Relaxed surfaces of LaLi2Ge2 (I4/mmm)

Miller indices refer to the conventional cell with roughly a = 4.3 Å, c = 11.1 Å. A slab's termination, or an adsorbate's site, needn't be the most stable one. Unless it was free, the lattice is the bulk crystal's, which may come from another functional.

A (112) slab with N added as an adsorbate (6 Ge, 3 La, 6 Li and 1 N atoms), relaxed in RPBE with the first 9 atoms held:
16
Lattice="6.1005 0 0 0 6.4874 0 0 0 22.2018" pbc="T T F"
Ge 0 4.046 6.606
Li 1.43 1.895 7.134
Li 4.67 1.895 7.134
La 3.05 5.017 7.376
Ge 0 6.222 7.712
Ge 3.05 2.477 9.196
Li 1.514 0.375 9.851
Li 4.587 0.375 9.851
La 0 3.619 9.851
Ge 3.235 4.753 10.396
Ge 5.945 0.792 11.83
La 2.56 2.371 12.337
Li 1.604 5.461 12.346
N 0.741 3.814 12.46
Li 5.059 5.042 12.571
Ge 5.576 2.68 13.305

A (112) slab with N added as an adsorbate (6 Ge, 3 La, 6 Li and 1 N atoms), relaxed in RPBE with the first 9 atoms held:
16
Lattice="6.1005 0 0 0 6.4874 0 0 0 22.2018" pbc="T T F"
Ge 0 4.046 6.606
Li 1.43 1.895 7.134
Li 4.67 1.895 7.134
La 3.05 5.017 7.376
Ge 0 6.222 7.712
Ge 3.05 2.477 9.196
Li 1.514 0.375 9.851
Li 4.587 0.375 9.851
La 0 3.619 9.851
Ge 3.05 4.809 10.357
Ge 0 0.912 11.909
N 3.05 4.429 12.206
La 3.05 2.254 12.443
Li 1.411 5.192 12.829
Li 4.69 5.192 12.829
Ge 0 2.78 13.445

A (112) slab with N added as an adsorbate (6 Ge, 3 La, 6 Li and 1 N atoms), relaxed in RPBE with the first 9 atoms held:
16
Lattice="6.1005 0 0 0 6.4874 0 0 0 22.2018" pbc="T T F"
Ge 0 4.046 6.606
Li 1.43 1.895 7.134
Li 4.67 1.895 7.134
La 3.05 5.017 7.376
Ge 0 6.222 7.712
Ge 3.05 2.477 9.196
Li 1.514 0.375 9.851
Li 4.587 0.375 9.851
La 0 3.619 9.851
Ge 2.983 4.714 10.42
Ge 0.059 0.954 11.954
La 3.219 2.279 12.523
Li 1.511 5.359 12.6
Li 4.628 5.391 12.68
Ge 0.14 3.08 13.375
N 4.525 3.711 13.547

A (112) slab (6 Ge, 3 La and 6 Li atoms), relaxed in RPBE with the first 9 atoms held:
15
Lattice="6.1005 0 0 0 6.4874 0 0 0 22.2018" pbc="T T F"
Ge 0 4.046 6.606
Li 1.43 1.895 7.134
Li 4.67 1.895 7.134
La 3.05 5.017 7.376
Ge 0 6.222 7.712
Ge 3.05 2.477 9.196
Li 1.514 0.375 9.851
Li 4.587 0.375 9.851
La 0 3.619 9.851
Ge 3.052 4.761 10.51
Ge 6.088 1.013 11.995
La 3.043 2.219 12.328
Li 1.424 5.34 12.562
Li 4.662 5.342 12.568
Ge 6.085 3.192 13.093
